Relaxed structures: P21/m MoTe2(001) on Fm-3m PbSe(100)

5 cells of MoTe2(001) on 6 of PbSe(100), with [1-20] along [01-3]; the film is strained by +3.3% and −0.9% in the plane and −1.8% along its normal. The learned potential PET-MAD placed the film on the substrate, for up to three pairs of terminations. DFT then relaxed up to 6 Å on each side of the interface, with the rest of the substrate held and the rest of the film rigid, and the same atoms of each slab alone.

The interface (20 Mo, 48 Pb, 48 Se and 40 Te atoms), relaxed in r2SCAN+rVV10:
156
Lattice="4.3452 8.6904 0 -8.6904 8.6904 0 0 0 50.4" pbc="T T F"
Se -0.003 4.338 7.487
Pb -2.178 6.516 7.507
Pb 2.167 6.516 7.507
Se -4.348 8.683 7.487
Se -0.003 8.683 7.487
Pb -6.523 10.861 7.507
Pb -2.178 10.861 7.507
Pb 2.168 10.861 7.507
Se -4.348 13.028 7.487
Se -0.003 13.028 7.487
Pb -2.178 15.206 7.507
Se -4.348 17.373 7.487
Pb -0.003 4.345 10.384
Se -2.177 6.514 10.392
Se 2.168 6.514 10.392
Pb -4.349 8.69 10.384
Pb -0.004 8.69 10.384
Pb 4.342 8.69 10.384
Se -6.522 10.859 10.392
Se -2.177 10.859 10.392
Se 2.168 10.859 10.392
Pb -4.349 13.035 10.384
Pb -0.004 13.035 10.384
Se -2.177 15.204 10.392
Se 0 0 13.594
Pb -2.173 2.173 13.594
Se -4.345 4.345 13.594
Se 0 4.345 13.594
Pb -6.518 6.518 13.594
Pb -2.173 6.518 13.594
Pb 2.173 6.518 13.594
Se -4.345 8.69 13.594
Se 0 8.69 13.594
Pb -6.518 10.863 13.594
Pb -2.173 10.863 13.594
Se -4.345 13.036 13.594
Pb 0 0 16.666
Se -2.173 2.173 16.666
Pb -4.345 4.345 16.666
Pb 0 4.345 16.666
Se -6.518 6.518 16.666
Se -2.173 6.518 16.666
Se 2.173 6.518 16.666
Pb -4.345 8.69 16.666
Pb 0 8.69 16.666
Se -6.518 10.863 16.666
Se -2.173 10.863 16.666
Pb -4.345 13.036 16.666
Se 0 0 19.739
Pb -2.173 2.173 19.739
Se -4.345 4.345 19.739
Se 0 4.345 19.739
Pb -6.518 6.518 19.739
Pb -2.173 6.518 19.739
Pb 2.173 6.518 19.739
Se -4.345 8.69 19.739
Se 0 8.69 19.739
Pb -6.518 10.863 19.739
Pb -2.173 10.863 19.739
Se -4.345 13.036 19.739
Pb 0 0 22.811
Se -2.173 2.173 22.811
Pb -4.345 4.345 22.811
Pb 0 4.345 22.811
Se -6.518 6.518 22.811
Se -2.173 6.518 22.811
Se 2.173 6.518 22.811
Pb -4.345 8.69 22.811
Pb 0 8.69 22.811
Se -6.518 10.863 22.811
Se -2.173 10.863 22.811
Pb -4.345 13.036 22.811
Pb -2.143 2.154 25.987
Se -4.325 4.329 25.968
Se 0.01 4.334 26
Pb -6.513 6.514 25.985
Pb -2.152 6.5 25.979
Pb 2.196 6.501 25.981
Se -8.669 8.672 26.022
Se -4.325 8.682 25.966
Se 0.024 8.664 25.972
Pb -6.508 10.856 25.986
Pb -2.164 10.856 25.991
Se -4.312 13.014 26
Se -2.133 2.144 28.89
Pb -4.341 4.345 28.855
Pb -0.008 4.317 28.94
Se -6.499 6.502 28.894
Se -2.147 6.501 28.908
Se 2.217 6.474 28.869
Pb -4.302 8.686 28.876
Pb -0.031 8.687 28.872
Se -6.508 10.849 28.871
Se -2.138 10.829 28.931
Pb -4.324 13.047 28.938
Pb -8.684 8.696 28.981
Te -4.658 6.062 32.11
Te 1.387 7.823 32.11
Te -5.55 9.519 32.111
Te 0.511 11.286 32.113
Te -6.423 13.015 32.092
Te -0.291 1.738 32.66
Te -1.162 5.21 32.666
Te -2.038 8.694 32.684
Te -2.913 12.182 32.681
Te -3.779 15.65 32.673
Mo 1.231 5.925 34.016
Mo -5.718 7.641 34.032
Mo 0.352 9.411 34.043
Mo -6.592 11.129 34.017
Mo -0.514 12.881 34.042
Mo -2.225 3.063 34.228
Mo -3.085 6.531 34.239
Mo 2.984 8.281 34.233
Mo -3.967 10.023 34.233
Mo -4.846 13.502 34.234
Te 0.171 3.77 35.538
Te -0.692 7.247 35.55
Te -7.647 8.981 35.536
Te -1.579 10.726 35.56
Te -2.446 14.195 35.555
Te -3.262 4.655 36.169
Te 2.806 6.405 36.161
Te -4.132 8.137 36.16
Te 1.951 9.882 36.165
Te -5.016 11.617 36.159
Te 0.931 2.112 39.012
Te 0.062 5.588 39.012
Te -6.89 7.326 39.012
Te -0.807 9.065 39.012
Te -1.676 12.541 39.012
Te -2.575 2.97 39.632
Te -3.444 6.446 39.632
Te 2.639 8.184 39.632
Te -4.313 9.923 39.632
Te -5.182 13.399 39.632
Mo 1.125 4 40.942
Mo 0.256 7.476 40.942
Mo -6.697 9.214 40.942
Mo -0.613 10.953 40.942
Mo -1.482 14.429 40.942
Mo -0.633 1.611 41.143
Mo -1.502 5.087 41.143
Mo -2.371 8.563 41.143
Mo -3.241 12.04 41.143
Mo -4.109 15.516 41.143
Te -3.895 4.38 42.495
Te 2.189 6.118 42.495
Te -4.764 7.856 42.495
Te 1.32 9.595 42.495
Te -5.633 11.333 42.495
Te -0.444 3.503 43.075
Te -1.313 6.979 43.075
Te -8.265 8.717 43.075
Te -2.182 10.455 43.075
Te -3.051 13.931 43.075

The strained slab of P21/m MoTe2(001) alone (20 Mo and 40 Te atoms), relaxed in r2SCAN+rVV10:
60
Lattice="4.3452 8.6904 0 -8.6904 8.6904 0 0 0 24" pbc="T T F"
Te -4.542 6.038 6.458
Te 1.54 7.78 6.458
Te -5.412 9.516 6.458
Te 0.67 11.254 6.454
Te -6.279 12.992 6.456
Te -0.164 1.716 7.038
Te -1.031 5.192 7.038
Te -1.902 8.671 7.045
Te -2.767 12.146 7.042
Te -3.639 15.621 7.046
Mo 1.367 5.893 8.383
Mo -5.585 7.631 8.384
Mo 0.496 9.375 8.384
Mo -6.457 11.108 8.383
Mo -0.37 12.843 8.385
Mo -2.097 3.044 8.596
Mo -2.962 6.513 8.598
Mo 3.117 8.261 8.597
Mo -3.834 9.996 8.598
Mo -4.702 13.472 8.598
Te 0.304 3.746 9.906
Te -0.563 7.221 9.907
Te -7.517 8.96 9.905
Te -1.434 10.698 9.913
Te -2.302 14.174 9.91
Te -3.135 4.638 10.528
Te 2.947 6.378 10.524
Te -4.005 8.113 10.525
Te 2.077 9.855 10.526
Te -4.878 11.591 10.527
Te 0.185 5.572 13.387
Te -6.767 7.31 13.387
Te -0.684 9.048 13.387
Te -7.636 10.787 13.387
Te -1.553 12.525 13.387
Te -2.452 2.954 14.007
Te -3.321 6.43 14.007
Te 2.762 8.168 14.007
Te -4.19 9.906 14.007
Te -5.059 13.383 14.007
Mo 1.248 3.984 15.316
Mo -5.705 5.722 15.316
Mo 0.379 7.46 15.316
Mo -6.574 9.198 15.316
Mo -0.49 10.936 15.316
Mo -0.51 1.595 15.518
Mo -1.379 5.071 15.518
Mo -2.248 8.547 15.518
Mo -3.118 12.023 15.518
Mo -3.987 15.5 15.518
Te -3.772 4.364 16.87
Te 2.312 6.102 16.87
Te -4.641 7.84 16.87
Te 1.443 9.578 16.87
Te -5.51 11.316 16.87
Te -0.321 3.486 17.45
Te -1.19 6.963 17.45
Te -8.142 8.701 17.45
Te -2.059 10.439 17.45
Te -2.928 13.915 17.45

The interface (20 Mo, 48 Pb, 48 Se and 40 Te atoms), relaxed in r2SCAN+rVV10:
156
Lattice="4.3452 8.6904 0 -8.6904 8.6904 0 0 0 50.4" pbc="T T F"
Se -0.003 4.338 7.474
Pb -2.178 6.516 7.495
Pb 2.167 6.516 7.495
Se -4.348 8.683 7.474
Se -0.003 8.683 7.474
Pb -6.523 10.861 7.495
Pb -2.178 10.861 7.495
Pb 2.168 10.861 7.495
Se -4.348 13.028 7.474
Se -0.003 13.028 7.474
Pb -2.178 15.206 7.495
Se -4.348 17.373 7.474
Pb -0.003 4.345 10.372
Se -2.177 6.514 10.38
Se 2.168 6.514 10.38
Pb -4.349 8.69 10.372
Pb -0.004 8.69 10.372
Pb 4.342 8.69 10.372
Se -6.522 10.859 10.38
Se -2.177 10.859 10.38
Se 2.168 10.859 10.38
Pb -4.349 13.035 10.372
Pb -0.004 13.035 10.372
Se -2.177 15.204 10.38
Se 0 0 13.581
Pb -2.173 2.173 13.581
Se -4.345 4.345 13.581
Se 0 4.345 13.581
Pb -6.518 6.518 13.581
Pb -2.173 6.518 13.581
Pb 2.173 6.518 13.581
Se -4.345 8.69 13.581
Se 0 8.69 13.581
Pb -6.518 10.863 13.581
Pb -2.173 10.863 13.581
Se -4.345 13.036 13.581
Pb 0 0 16.654
Se -2.173 2.173 16.654
Pb -4.345 4.345 16.654
Pb 0 4.345 16.654
Se -6.518 6.518 16.654
Se -2.173 6.518 16.654
Se 2.173 6.518 16.654
Pb -4.345 8.69 16.654
Pb 0 8.69 16.654
Se -6.518 10.863 16.654
Se -2.173 10.863 16.654
Pb -4.345 13.036 16.654
Se 0 0 19.726
Pb -2.173 2.173 19.726
Se -4.345 4.345 19.726
Se 0 4.345 19.726
Pb -6.518 6.518 19.726
Pb -2.173 6.518 19.726
Pb 2.173 6.518 19.726
Se -4.345 8.69 19.726
Se 0 8.69 19.726
Pb -6.518 10.863 19.726
Pb -2.173 10.863 19.726
Se -4.345 13.036 19.726
Pb 0 0 22.799
Se -2.173 2.173 22.799
Pb -4.345 4.345 22.799
Pb 0 4.345 22.799
Se -6.518 6.518 22.799
Se -2.173 6.518 22.799
Se 2.173 6.518 22.799
Pb -4.345 8.69 22.799
Pb 0 8.69 22.799
Se -6.518 10.863 22.799
Se -2.173 10.863 22.799
Pb -4.345 13.036 22.799
Se -4.35 13.042 25.95
Pb -2.16 2.164 25.953
Se -4.333 4.334 25.957
Se -0.002 4.345 26.002
Pb -2.151 6.507 25.966
Pb 2.161 6.518 25.964
Se -8.68 8.679 25.986
Se -4.342 8.693 25.954
Se -0.007 8.7 25.982
Pb -6.533 10.867 25.963
Pb -2.16 10.861 25.966
Pb -2.173 15.205 25.967
Se -2.147 2.158 28.833
Se 2.164 6.537 28.85
Pb -4.34 8.668 28.846
Pb 0.008 4.334 28.95
Se -2.163 6.518 28.876
Pb -8.67 8.705 28.925
Pb -0.014 8.667 28.919
Se -6.527 10.876 28.866
Se -2.181 10.871 28.907
Pb -4.308 13.034 28.854
Pb -0.039 13.031 28.865
Se -2.169 15.199 28.895
Te -3.155 3.371 32.09
Te -4.034 6.827 32.095
Te 2.074 8.577 32.069
Te -4.859 10.297 32.092
Te -5.746 13.761 32.085
Te 0.292 2.467 32.644
Te -7.523 7.684 32.649
Te -0.572 5.935 32.658
Te -1.437 9.403 32.66
Te -2.309 12.892 32.662
Mo -2.973 5.247 34.014
Mo 3.113 6.972 33.991
Mo -3.835 8.706 34.02
Mo 2.244 10.461 33.998
Mo -4.702 12.172 34.017
Mo 1.361 4.607 34.219
Mo -5.605 6.357 34.229
Mo 0.498 8.08 34.215
Mo -6.463 9.828 34.217
Mo -0.384 11.567 34.222
Te -0.174 0.431 35.518
Te -1.039 3.908 35.524
Te -1.9 7.383 35.536
Te -2.779 10.856 35.541
Te -3.659 14.336 35.529
Te 1.55 6.492 36.144
Te 0.678 9.967 36.145
Te -6.289 11.703 36.15
Te -4.545 4.758 36.155
Te -5.42 8.236 36.155
Te -0.442 2.198 38.994
Te -1.311 5.675 38.994
Te -2.18 9.151 38.994
Te -3.049 12.627 38.994
Te -3.918 16.103 38.994
Te 2.201 4.813 39.609
Te -4.751 6.551 39.609
Te 1.333 8.289 39.609
Te -5.62 10.027 39.609
Te 0.463 11.765 39.609
Mo -1.494 3.781 40.923
Mo -2.363 7.257 40.923
Mo 3.721 8.995 40.923
Mo -3.232 10.733 40.923
Mo -4.101 14.21 40.923
Mo 1.134 2.687 41.124
Mo 0.265 6.163 41.124
Mo -6.687 7.901 41.124
Mo -0.604 9.639 41.124
Mo -1.473 13.115 41.124
Te -3.431 5.129 42.472
Te 2.652 6.867 42.472
Te -4.3 8.605 42.472
Te 1.783 10.343 42.472
Te -5.169 12.082 42.472
Te 0.072 4.274 43.059
Te -0.797 7.751 43.059
Te -7.75 9.489 43.059
Te -1.667 11.227 43.059
Te -2.536 14.703 43.059

The strained slab of P21/m MoTe2(001) alone (20 Mo and 40 Te atoms), relaxed in r2SCAN+rVV10:
60
Lattice="4.3452 8.6904 0 -8.6904 8.6904 0 0 0 24" pbc="T T F"
Te -3.111 3.362 6.458
Te -3.982 6.839 6.456
Te 2.099 8.575 6.455
Te -4.85 10.312 6.454
Te -5.72 13.788 6.458
Te 0.336 2.471 7.04
Te -0.534 5.947 7.048
Te -7.486 7.686 7.039
Te -1.404 9.422 7.043
Te -2.27 12.897 7.045
Mo -2.935 5.249 8.382
Mo 3.149 6.985 8.38
Mo -3.804 8.723 8.381
Mo 2.283 10.459 8.381
Mo -4.67 12.192 8.381
Mo 1.398 4.621 8.602
Mo -5.556 6.364 8.601
Mo 0.528 8.098 8.602
Mo -6.421 9.832 8.6
Mo -0.339 11.572 8.602
Te -0.134 0.442 9.906
Te -1.006 3.917 9.902
Te -1.876 7.394 9.909
Te -2.743 10.869 9.909
Te -3.614 14.346 9.903
Te -4.501 4.767 10.526
Te 1.583 6.504 10.526
Te -5.369 8.242 10.529
Te 0.718 9.98 10.529
Te -6.237 11.717 10.526
Te -0.32 2.229 13.395
Te -1.189 5.706 13.395
Te -2.058 9.182 13.395
Te -2.927 12.658 13.395
Te -3.796 16.134 13.395
Te 2.324 4.844 14.01
Te -4.629 6.582 14.01
Te 1.455 8.32 14.01
Te -5.498 10.058 14.01
Te 0.586 11.796 14.01
Mo -1.371 3.812 15.324
Mo -2.241 7.288 15.324
Mo 3.843 9.027 15.324
Mo -3.11 10.765 15.324
Mo -3.979 14.241 15.324
Mo 1.256 2.718 15.526
Mo 0.387 6.194 15.526
Mo -6.565 7.932 15.526
Mo -0.482 9.67 15.526
Mo -1.351 13.146 15.526
Te -3.309 5.16 16.873
Te 2.774 6.899 16.873
Te -4.178 8.637 16.873
Te 1.905 10.375 16.873
Te -5.047 12.113 16.873
Te 0.194 4.306 17.46
Te -0.675 7.782 17.46
Te -7.628 9.52 17.46
Te -1.544 11.258 17.46
Te -2.413 14.734 17.46
